Relaxed point defects in LaSi (Pnma)

Each is one defect in a periodic cell, named by the atoms that it adds and removes. Nearby atoms may have rearranged, and its site needn't be the most stable one. Unless it was free, the lattice is the bulk crystal's, which may come from another functional.

One La vacancy (La23Si24, net moment 0.3 μB), relaxed in r2SCAN:
47
Lattice="-8.4635 0 6.0813 -16.9271 0 0 0 -12.0779 0" pbc="T T T"
La -6.95 -11.071 0.671
Si -12.946 -9.059 0.655
Si -4.505 -9.066 0.665
La -15.413 -7.058 0.696
La -6.934 -7.05 0.699
Si -12.974 -5.032 0.697
Si -4.493 -5.032 0.668
La -15.413 -3.006 0.696
La -6.934 -3.014 0.699
Si -12.946 -1.006 0.655
Si -4.505 -0.999 0.665
La -11.141 -11.071 2.343
Si -8.738 -9.053 2.349
La -19.648 -7.054 2.349
Si -8.743 -5.032 2.348
La -19.648 -3.011 2.349
Si -8.738 -1.012 2.349
La -19.697 -11.071 2.385
Si -17.19 -9.072 2.373
La -11.183 -7.058 2.364
Si -17.197 -5.032 2.36
La -11.183 -3.007 2.364
Si -17.19 -0.993 2.373
Si -16.697 -11.071 3.744
Si -8.224 -11.071 3.653
La -14.246 -9.085 3.652
Si -16.668 -7.054 3.734
Si -8.193 -7.066 3.737
La -14.227 -5.032 3.724
La -5.756 -5.032 3.741
Si -16.668 -3.011 3.734
Si -8.193 -2.999 3.737
La -14.246 -0.98 3.652
La -5.782 -9.102 3.798
La -5.782 -0.963 3.798
Si -20.863 -11.071 5.406
Si -12.414 -11.071 5.367
La -18.436 -9.067 5.398
La -9.931 -9.09 5.426
Si -12.428 -7.069 5.378
Si -20.876 -7.049 5.394
La -18.442 -5.032 5.405
La -9.979 -5.032 5.392
Si -20.876 -3.016 5.394
Si -12.428 -2.996 5.378
La -18.436 -0.998 5.398
La -9.931 -0.975 5.426

One Si vacancy (La24Si23, net moment 0.8 μB), relaxed in r2SCAN:
47
Lattice="-8.4635 0 6.0813 -16.9271 0 0 0 -12.0779 0" pbc="T T T"
Si -12.96 -9.068 0.698
Si -4.477 -9.061 0.708
La -6.942 -7.056 0.698
La -15.404 -7.036 0.69
Si -12.947 -5.032 0.692
Si -4.493 -5.032 0.679
La -15.404 -3.029 0.69
La -6.942 -3.009 0.698
Si -12.96 -0.997 0.698
Si -4.477 -1.004 0.708
La -15.437 -11.071 0.759
La -6.891 -11.071 0.789
Si -17.198 -5.032 2.339
La -19.578 -11.071 2.374
La -11.174 -11.071 2.375
Si -8.727 -9.061 2.378
Si -17.195 -8.975 2.367
La -11.168 -7.054 2.366
La -19.637 -7.037 2.364
Si -8.723 -5.032 2.37
La -19.637 -3.028 2.364
La -11.168 -3.011 2.366
Si -17.195 -1.09 2.367
Si -8.727 -1.004 2.378
Si -16.662 -7.012 3.693
Si -8.179 -7.045 3.739
La -14.199 -5.032 3.732
La -5.727 -5.032 3.741
Si -16.662 -3.053 3.693
Si -8.179 -3.02 3.739
Si -8.179 -11.071 3.761
La -5.734 -9.072 3.764
La -14.239 -9.039 3.768
La -14.239 -1.026 3.768
La -5.734 -0.993 3.764
Si -20.833 -11.071 5.409
Si -12.442 -11.071 5.41
La -9.968 -9.064 5.42
La -18.404 -9.022 5.397
Si -20.854 -7.057 5.42
Si -12.427 -7.058 5.402
La -18.426 -5.032 5.404
La -9.99 -5.032 5.386
Si -20.854 -3.008 5.42
Si -12.427 -3.007 5.402
La -18.404 -1.043 5.397
La -9.968 -1.001 5.42
